Relaxed crystal structures

CuWF8 (P63/mmc), relaxed in r2SCAN+rVV10:
{"group": "P6_3/mmc", "cell": {"a": 5.648, "c": 10.376}, "sites": [["Cu", "2c", "1/3", "2/3", 0.25], ["W", "2a", 0, 0, 0], ["F", "4f", "1/3", "2/3", 0.0846], ["F", "12k", 0.1507, 0.3014, 0.6064]]}

CuWF8 (C2/c), relaxed in r2SCAN+rVV10:
{"group": "C2/c", "cell": {"a": 5.148, "b": 10.89, "c": 8.957, "beta": 104.54}, "sites": [["Cu", "4a", 0, 0, 0], ["W", "4e", 0, 0.2855, 0.25], ["F", "8f", 0.0842, 0.136, 0.1341], ["F", "8f", 0.311, 0.937, 0.1358], ["F", "8f", 0.7037, 0.8433, 0.1199], ["F", "8f", 0.6763, 0.2299, 0.129]]}

CuWF8 (P-1), relaxed in r2SCAN+rVV10:
{"group": "P-1", "cell": {"a": 5.465, "b": 6.703, "c": 8.047, "alpha": 91.64, "beta": 115.43, "gamma": 97.93}, "sites": [["Cu", "1a", 0, 0, 0], ["Cu", "1c", 0, 0.5, 0], ["W", "2i", 0.6283, 0.2855, 0.3126], ["F", "2i", 0.8605, 0.2302, 0.9112], ["F", "2i", 0.3693, 0.1431, 0.0627], ["F", "2i", 0.3068, 0.4318, 0.2137], ["F", "2i", 0.8368, 0.1279, 0.2519], ["F", "2i", 0.7365, 0.4591, 0.1667], ["F", "2i", 0.3704, 0.1206, 0.3591], ["F", "2i", 0.7371, 0.5241, 0.4653], ["F", "2i", 0.8545, 0.2087, 0.5386]]}

CuWF8 (P-1), relaxed in r2SCAN+rVV10:
{"group": "P-1", "cell": {"a": 11.827, "b": 4.692, "c": 5.17, "alpha": 89, "beta": 92.95, "gamma": 77.61}, "sites": [["Cu", "1a", 0, 0, 0], ["Cu", "1g", 0, 0.5, 0.5], ["W", "2i", 0.3373, 0.837, 0.1871], ["F", "2i", 0.0474, 0.2857, 0.2082], ["F", "2i", 0.0537, 0.1616, 0.7079], ["F", "2i", 0.1963, 0.7319, 0.1248], ["F", "2i", 0.4801, 0.9243, 0.2487], ["F", "2i", 0.2861, 0.1731, 0.9914], ["F", "2i", 0.3874, 0.495, 0.3791], ["F", "2i", 0.3895, 0.6456, 0.8939], ["F", "2i", 0.2833, 0.0254, 0.4777]]}

CuWF8 (P-1), relaxed in r2SCAN+rVV10:
{"group": "P-1", "cell": {"a": 41.871, "b": 4.74, "c": 5.23, "alpha": 89.85, "beta": 87.93, "gamma": 93.21}, "sites": [["Cu", "2i", 0.0331, 0.0145, 0.8234], ["Cu", "2i", 0.033, 0.5174, 0.3232], ["Cu", "2i", 0.098, 0.0568, 0.4587], ["Cu", "2i", 0.0982, 0.5388, 0.9591], ["W", "2i", 0.1909, 0.0976, 0.5654], ["W", "2i", 0.2793, 0.64, 0.1192], ["W", "2i", 0.3676, 0.1839, 0.6714], ["W", "2i", 0.4559, 0.728, 0.2238], ["F", "2i", 0.0478, 0.3303, 0.0209], ["F", "2i", 0.0478, 0.2161, 0.5207], ["F", "2i", 0.0178, 0.7011, 0.6254], ["F", "2i", 0.0177, 0.816, 0.1256], ["F", "2i", 0.1133, 0.3612, 0.6632], ["F", "2i", 0.1136, 0.2505, 0.1622], ["F", "2i", 0.0844, 0.7367, 0.2595], ["F", "2i", 0.0841, 0.8443, 0.7609], ["F", "2i", 0.1517, 0.903, 0.5313], ["F", "2i", 0.2306, 0.2773, 0.5956], ["F", "2i", 0.177, 0.3974, 0.3875], ["F", "2i", 0.2045, 0.7914, 0.7404], ["F", "2i", 0.2048, 0.9405, 0.2624], ["F", "2i", 0.1766, 0.2481, 0.8675], ["F", "2i", 0.2396, 0.459, 0.0919], ["F", "2i", 0.319, 0.8208, 0.1465], ["F", "2i", 0.2656, 0.9453, 0.9454], ["F", "2i", 0.293, 0.3345, 0.293], ["F", "2i", 0.2927, 0.4844, 0.815], ["F", "2i", 0.266, 0.7952, 0.4237], ["F", "2i", 0.3279, 1.0028, 0.6438], ["F", "2i", 0.4073, 0.365, 0.699], ["F", "2i", 0.3539, 0.4893, 0.4977], ["F", "2i", 0.3813, 0.8785, 0.8452], ["F", "2i", 0.381, 0.0286, 0.3671], ["F", "2i", 0.3542, 0.3391, 0.9758], ["F", "2i", 0.4162, 0.5469, 0.1963], ["F", "2i", 0.4956, 0.909, 0.2514], ["F", "2i", 0.4421, 0.0333, 0.05], ["F", "2i", 0.4696, 0.4226, 0.3976], ["F", "2i", 0.4693, 0.5727, 0.9195], ["F", "2i", 0.4425, 0.8832, 0.5281]]}

CuWF8 (P21), relaxed in r2SCAN+rVV10:
{"group": "P2_1", "cell": {"a": 11.793, "b": 4.753, "c": 4.966, "beta": 98.12}, "sites": [["Cu", "2a", 0.0009, 0, 0.749], ["W", "2a", 0.322, 0.7553, 0.1897], ["F", "2a", 0.0488, 0.3253, 0.9528], ["F", "2a", 0.0502, 0.1764, 0.4525], ["F", "2a", 0.2099, 0.6077, 0.3724], ["F", "2a", 0.211, 0.9024, 0.9293], ["F", "2a", 0.4325, 0.5953, 0.441], ["F", "2a", 0.4333, 0.9156, 0.0154], ["F", "2a", 0.3205, 0.0706, 0.403], ["F", "2a", 0.3216, 0.4397, 0.9761]]}

CuWF8 (P21), relaxed in r2SCAN+rVV10:
{"group": "P2_1", "cell": {"a": 45.128, "b": 4.659, "c": 5.076, "beta": 92.33}, "sites": [["Cu", "2a", 0.0315, 0.0076, 0.5956], ["Cu", "2a", 0.0315, 0.5103, 0.0958], ["Cu", "2a", 0.0937, 0.0181, 0.2757], ["Cu", "2a", 0.0935, 0.5, 0.7768], ["W", "2a", 0.1776, 0.7552, 0.6332], ["W", "2a", 0.2705, 0.2556, 0.1669], ["W", "2a", 0.3623, 0.7558, 0.7003], ["W", "2a", 0.4541, 0.2558, 0.2334], ["F", "2a", 0.046, 0.3282, 0.7918], ["F", "2a", 0.0459, 0.1899, 0.2918], ["F", "2a", 0.0166, 0.8283, 0.8987], ["F", "2a", 0.0166, 0.6898, 0.3988], ["F", "2a", 0.1081, 0.3355, 0.4735], ["F", "2a", 0.1083, 0.1836, 0.9734], ["F", "2a", 0.0801, 0.828, 0.5812], ["F", "2a", 0.0799, 0.6909, 0.0812], ["F", "2a", 0.149, 0.6004, 0.8389], ["F", "2a", 0.1485, 0.91, 0.4118], ["F", "2a", 0.2066, 0.5755, 0.8375], ["F", "2a", 0.2062, 0.9355, 0.4461], ["F", "2a", 0.1776, 0.0662, 0.8558], ["F", "2a", 0.1773, 0.4448, 0.4099], ["F", "2a", 0.2417, 0.4768, 0.3128], ["F", "2a", 0.2418, 0.0344, 0.9993], ["F", "2a", 0.2992, 0.483, 0.3275], ["F", "2a", 0.2992, 0.0283, 1.0279], ["F", "2a", 0.2705, 0.4905, 0.8756], ["F", "2a", 0.2703, 1.0208, 0.4582], ["F", "2a", 0.3336, 0.5261, 0.8371], ["F", "2a", 0.3335, 0.9853, 0.543], ["F", "2a", 0.391, 0.526, 0.8573], ["F", "2a", 0.391, 0.9856, 0.5638], ["F", "2a", 0.3623, -0.0183, 0.9974], ["F", "2a", 0.3623, 0.5298, 0.4032], ["F", "2a", 0.4254, 0.4857, 0.3697], ["F", "2a", 0.4254, 0.026, 0.0763], ["F", "2a", 0.4828, 0.4857, 0.3904], ["F", "2a", 0.4828, 0.026, 0.0971], ["F", "2a", 0.4541, 0.4815, -0.0639], ["F", "2a", 0.4541, 1.0302, 0.5306]]}

CuWF8 (Pnma), relaxed in r2SCAN+rVV10:
{"group": "Pnma", "cell": {"a": 10.832, "b": 6.158, "c": 7.856}, "sites": [["Cu", "4a", 0, 0, 0], ["W", "4c", 0.1904, 0.25, 0.3821], ["F", "4c", 0.0599, 0.25, 0.2089], ["F", "4c", 0.1795, 0.25, 0.617], ["F", "4c", 0.2795, 0.25, 0.183], ["F", "4c", 0.4973, 0.25, 0.6297], ["F", "8d", 0.1128, 0.5128, 0.4044], ["F", "8d", 0.1718, 0.5489, 0.937]]}

CuWF8 (P-1), relaxed in r2SCAN+rVV10:
{"group": "P-1", "cell": {"a": 4.745, "b": 5.204, "c": 21.537, "alpha": 94.38, "beta": 93.54, "gamma": 90.26}, "sites": [["Cu", "2i", 0.0082, 0.3425, 0.0626], ["Cu", "2i", 0.4712, 0.1584, 0.9374], ["W", "2i", 0.1774, 0.0365, 0.2404], ["W", "2i", 0.2743, 0.317, 0.5862], ["F", "2i", 0.024, 0.3258, 0.2086], ["F", "2i", 0.0458, 0.8703, 0.4403], ["F", "2i", 0.0381, 0.1192, 0.3169], ["F", "2i", 0.1046, 0.6098, 0.5599], ["F", "2i", 0.1425, 0.1515, 0.784], ["F", "2i", 0.1357, 0.381, 0.6636], ["F", "2i", 0.1663, 0.9412, 0.9072], ["F", "2i", 0.2049, 0.633, 0.0365], ["F", "2i", 0.2793, 0.4426, 0.9074], ["F", "2i", 0.3159, 0.1339, 0.0367], ["F", "2i", 0.3249, 0.9456, 0.1645], ["F", "2i", 0.3443, 0.749, 0.2706], ["F", "2i", 0.4132, 0.2524, 0.5088], ["F", "2i", 0.4065, 0.495, 0.3872], ["F", "2i", 0.443, 0.0235, 0.6123], ["F", "2i", 0.4997, 0.2244, 0.2654]]}
